Relaxed surfaces of ThAl4Si2 (Cmmm)

Miller indices refer to the conventional cell with roughly a = 4.1 Å, b = 15.3 Å, c = 4.0 Å. A slab's termination, or an adsorbate's site, needn't be the most stable one. Unless it was free, the lattice is the bulk crystal's, which may come from another functional.

A (010) slab (8 Al, 4 Si and 2 Th atoms), relaxed in r2SCAN with the first 6 atoms held:
14
Lattice="4.0383 0 0 0 4.0966 0 0 0 29.0703" pbc="T T F"
Al 0 0 11.8
Al 2.019 2.048 11.773
Al 2.019 0 13.718
Al 0 2.048 13.691
Si 2.019 2.048 15.352
Th 0 0 16.517
Si 2.019 0 7.902
Th 0 2.048 8.976
Si 2.019 0 10.188
Si 2.019 2.048 17.682
Al 2.019 0 19.317
Al 0 2.048 19.321
Al 0 0 21.228
Al 2.019 2.048 21.295

A (010) slab (8 Al, 4 Si and 2 Th atoms), relaxed in r2SCAN:
14
Lattice="4.0383 0 0 0 4.0966 0 0 0 28.8135" pbc="T T F"
Al 0 0 7.717
Al 2.019 2.048 7.724
Si 2.019 0 9.415
Th 0 2.048 10.682
Si 2.019 0 11.759
Al 2.019 2.048 13.438
Al 0 0 13.459
Al 2.019 0 15.376
Al 0 2.048 15.355
Si 2.019 2.048 17.055
Th 0 0 18.131
Si 2.019 2.048 19.399
Al 2.019 0 21.09
Al 0 2.048 21.097

A (131) slab (20 Al, 10 Si and 5 Th atoms), relaxed in r2SCAN:
35
Lattice="5.7524 0 0 1.3763 8.6889 0 0 0 26.762" pbc="T T F"
Si 4.388 4.755 7.709
Al 2.935 2.685 8.264
Al 5.86 2.764 8.299
Al 4.481 0.359 8.545
Th 1.526 5.791 8.516
Al 1.472 0.265 8.557
Si 4.407 6.853 8.834
Si 1.536 3.414 10.365
Al 2.965 1.26 10.743
Al 5.89 1.262 10.773
Th 4.411 4.475 10.918
Al 2.987 7.543 11.021
Al 5.801 7.536 10.994
Si 1.532 5.44 11.498
Si 4.415 1.979 12.773
Al 1.483 8.503 13.209
Al 4.392 8.508 13.222
Th 1.541 2.978 13.381
Al 5.819 6.137 13.54
Al 2.975 6.141 13.553
Si 4.42 3.976 13.989
Si 1.551 0.516 15.264
Al 1.472 7.101 15.741
Th 4.423 1.481 15.844
Al 4.41 7.109 15.768
Al 2.944 4.693 15.989
Al 5.87 4.696 16.019
Si 1.546 2.542 16.397
Si 5.804 7.791 17.928
Th 1.556 0.164 18.246
Al 4.354 5.596 18.216
Al 1.61 5.691 18.205
Al 2.974 3.191 18.463
Al 5.899 3.27 18.498
Si 4.446 1.201 19.053

A (130) slab (16 Al, 8 Si and 4 Th atoms), relaxed in r2SCAN:
28
Lattice="4.0383 0 0 0 9.7287 0 0 0 27.964" pbc="T T F"
Al 2.019 7.671 8.013
Si 2.019 0.472 8.382
Al 0 6.18 9.09
Th 0 2.534 9.409
Al 0 8.961 9.498
Si 2.019 4.775 9.945
Al 2.019 7.316 10.703
Al 2.019 0.457 11.02
Si 2.019 3.053 11.556
Al 0 8.678 12.222
Th 0 5.156 12.426
Al 0 1.726 12.597
Si 2.019 7.346 13.242
Al 2.019 0.216 13.796
Al 2.019 2.993 14.168
Si 2.019 5.591 14.723
Al 0 1.483 15.367
Th 0 7.781 15.538
Al 0 4.26 15.742
Si 2.019 0.156 16.409
Al 2.019 2.752 16.944
Al 2.019 5.621 17.261
Si 2.019 8.162 18.019
Al 0 3.976 18.466
Th 0 0.675 18.555
Al 0 6.757 18.874
Si 2.019 2.736 19.582
Al 2.019 5.267 19.951

A (041) slab (16 Al, 8 Si and 4 Th atoms), relaxed in r2SCAN:
28
Lattice="4.0966 0 0 2.0483 11.0508 0 0 0 25.2711" pbc="T T F"
Si 4.098 4.444 7.938
Al 4.097 9.664 7.921
Al 4.097 7.017 8.074
Th 2.048 2.252 8.614
Si 2.048 10.935 8.736
Al 2.049 5.466 9.252
Al 2.049 8.319 9.277
Si 4.098 1.386 10.598
Al 4.096 4.043 10.556
Al 4.094 6.816 10.768
Th 4.097 10.315 11.226
Si 2.046 7.994 11.824
Al 2.049 2.608 11.896
Al 2.045 5.386 12.024
Al 4.1 1.203 13.247
Al 4.096 3.981 13.375
Si 2.05 9.646 13.447
Th 4.096 7.325 14.045
Al 4.099 10.824 14.503
Al 2.049 2.546 14.715
Si 2.047 5.203 14.673
Al 4.096 1.123 16.019
Al 2.048 9.321 15.994
Si 2.048 6.705 16.535
Th 4.096 4.337 16.657
Al 4.096 10.623 17.197
Si 2.046 2.145 17.333
Al 4.097 7.976 17.35

A (150) slab (20 Al, 10 Si and 5 Th atoms), relaxed in r2SCAN with the first 14 atoms held:
35
Lattice="4.0383 0 0 0 12.7191 0 0 0 26.9828" pbc="T T F"
Al 0 9.869 11.577
Al 0 7.099 11.885
Si 2.019 1.434 12.669
Al 2.019 11.534 12.77
Th 0 3.774 12.946
Al 2.019 8.732 13.121
Si 2.019 6.114 13.222
Al 0 0.449 14.006
Al 0 10.397 14.314
Si 2.019 4.732 15.098
Al 2.019 2.114 15.199
Th 0 7.072 15.375
Al 2.019 12.031 15.55
Si 2.019 9.412 15.652
Si 2.019 7.576 7.78
Al 2.019 4.986 8.038
Al 2.019 2.186 8.331
Th 0 9.883 8.303
Si 2.019 12.226 8.264
Al 0 6.622 9.131
Al 0 3.802 9.437
Si 2.019 10.946 10.237
Al 2.019 8.262 10.336
Th 0 0.549 10.457
Si 2.019 2.864 10.841
Al 2.019 5.435 10.752
Al 0 3.612 16.338
Al 0 0.858 16.776
Al 2.019 5.437 17.574
Si 2.019 8.083 17.652
Th 0 10.413 17.652
Al 2.019 2.569 18.008
Si 2.019 12.659 18.139
Al 0 6.95 18.745
Al 0 4.282 18.961

A (151) slab (40 Al, 20 Si and 10 Th atoms), relaxed in r2SCAN:
70
Lattice="10.5335 0 0 1.6831 11.381 0 0 0 26.0283" pbc="T T F"
Th 1.933 11.271 8.213
Si 2.161 8.337 8.631
Si 1.278 2.626 8.667
Si 7.786 0.326 8.848
Al 3.599 3.783 8.844
Al 4.517 9.529 8.811
Al 3.324 0.875 8.882
Al 6.259 4.818 8.942
Si 8.5 6.02 8.931
Al 4.17 6.643 8.896
Al 5.808 2.08 8.953
Al 6.67 7.808 8.976
Al 7.189 10.523 8.999
Th 8.925 3.042 9.904
Th 9.814 8.731 9.896
Si 10.166 5.775 10.615
Si 9.308 0.09 10.68
Al 1.566 4.057 10.8
Al 1.992 6.931 10.801
Al 2.487 9.729 10.838
Al 1.21 1.205 10.871
Al 3.804 2.318 11.194
Si 6.086 3.462 11.15
Al 4.104 5.141 11.175
Al 4.681 8.069 11.201
Si 7.021 9.159 11.181
Al 5.088 10.833 11.206
Th 7.359 6.179 11.946
Th 6.621 0.473 11.982
Si 7.825 3.22 12.676
Si 8.73 8.872 12.708
Al 10.186 4.352 12.798
Al 10.641 7.169 12.843
Al 11.082 10.004 12.819
Al 9.787 1.477 12.866
Al 1.856 2.617 13.162
Al 2.244 5.47 13.209
Al 2.685 8.305 13.186
Al 3.14 11.122 13.23
Si 4.596 6.602 13.321
Si 3.818 0.873 13.352
Th 5.022 3.62 14.047
Th 5.967 9.295 14.083
Al 7.839 1.775 14.834
Al 8.238 4.641 14.822
Si 6.305 6.315 14.847
Al 8.645 7.405 14.827
Si 5.557 0.631 14.878
Al 9.222 10.333 14.853
Al 10.077 0.036 15.228
Al 10.433 2.888 15.157
Al 10.839 5.745 15.19
Al 11.334 8.544 15.227
Si 2.335 4.003 15.348
Si 3.16 9.699 15.414
Th 2.718 1.051 16.124
Th 3.512 6.743 16.132
Al 6.137 4.951 17.029
Al 5.835 2.013 17.075
Al 8.319 3.218 17.146
Al 6.656 7.666 17.052
Al 9.156 8.831 17.132
Si 4.826 9.454 17.098
Al 7.067 10.656 17.086
Al 8.044 0.31 17.184
Si 3.856 3.767 17.18
Al 8.809 5.945 17.218
Si 10.365 1.467 17.362
Si 11.165 7.137 17.397
Th 0.86 4.203 17.815

A (061) slab (20 Al, 10 Si and 5 Th atoms), relaxed in r2SCAN:
35
Lattice="4.0966 0 0 2.0483 14.271 0 0 0 25.8079" pbc="T T F"
Al 2.046 13.977 7.897
Al 4.094 2.445 8.494
Si 4.088 9.637 8.484
Si 4.091 5.047 8.612
Th 2.042 7.351 8.824
Al 4.091 12.285 8.828
Al 2.046 0.809 9.477
Al 2.042 10.485 9.868
Al 2.043 13.261 10.505
Th 2.045 3.921 10.745
Si 4.092 6.195 10.685
Si 4.095 1.588 10.918
Al 4.092 8.85 10.99
Al 4.094 11.587 11.615
Al 2.045 7.159 12.066
Al 2.045 9.913 12.625
Si 4.097 2.918 12.848
Th 2.048 0.558 12.904
Si 2.047 12.469 12.96
Al 4.1 5.474 13.183
Al 4.1 8.228 13.742
Al 2.051 3.8 14.193
Al 2.053 6.537 14.818
Si 2.05 13.799 14.89
Si 2.053 9.192 15.123
Th 4.1 11.466 15.062
Al 4.102 2.126 15.303
Al 4.103 4.902 15.94
Al 2.051 0.307 16.331
Al 2.054 3.102 16.98
Th 4.103 8.036 16.984
Si 2.054 10.34 17.196
Si 2.057 5.75 17.324
Al 2.051 12.942 17.314
Al 4.099 1.41 17.911

A (021) slab (16 Al, 8 Si and 4 Th atoms), relaxed in r2SCAN:
28
Lattice="4.0966 0 0 2.0483 8.5555 0 0 0 28.9678" pbc="T T F"
Al 4.096 4.314 7.895
Si 2.049 0.174 8.015
Al 4.097 1.61 8.509
Th 2.048 6.687 9.126
Al 2.048 3.358 9.563
Si 4.097 4.703 10.426
Al 2.048 0.659 10.47
Al 4.096 2.286 11.341
Si 4.096 6.764 11.452
Al 2.048 8.154 12.248
Th 2.047 4.788 12.733
Al 2.049 1.287 13.18
Si 4.098 2.774 13.9
Al 4.096 7.214 14.022
Al 4.097 0.366 14.946
Si 4.095 4.806 15.067
Al 2.048 6.293 15.788
Th 2.049 2.792 16.235
Al 4.097 7.982 16.72
Si 4.097 0.816 17.516
Al 4.097 5.294 17.627
Si 4.097 2.877 18.542
Al 2.048 6.921 18.498
Al 2.048 4.222 19.405
Th 2.048 0.893 19.842
Al 4.096 5.971 20.458
Si 2.047 7.406 20.953
Al 4.097 3.267 21.073

A (111) slab (16 Al, 8 Si and 4 Th atoms), relaxed in r2SCAN:
28
Lattice="5.7524 0 0 -1.4587 7.6783 0 0 0 25.8717" pbc="T T F"
Al 1.538 2.491 7.934
Al 4.368 2.47 7.928
Si 4.367 5.963 8.3
Th 1.504 7.207 8.832
Si 0.079 0.56 8.911
Al 0.06 4.204 9.503
Al 2.973 4.235 9.572
Al 1.481 1.938 10.659
Al 4.428 1.978 10.652
Si 1.503 5.492 11.294
Th 4.389 6.644 11.536
Si 2.97 0.107 11.767
Al 0.1 3.578 12.371
Al 2.944 3.582 12.376
Al 1.523 1.407 13.5
Al 4.432 1.404 13.496
Si 4.405 4.879 14.105
Th 1.529 6.019 14.336
Si -1.338 7.171 14.578
Al 0.143 3.048 15.213
Al 2.948 3.007 15.219
Al 4.403 0.751 16.299
Al 1.564 0.781 16.369
Si 1.544 4.425 16.961
Th 4.413 5.457 17.04
Si 1.55 6.7 17.572
Al 0.085 2.495 17.938
Al 3.008 2.516 17.944
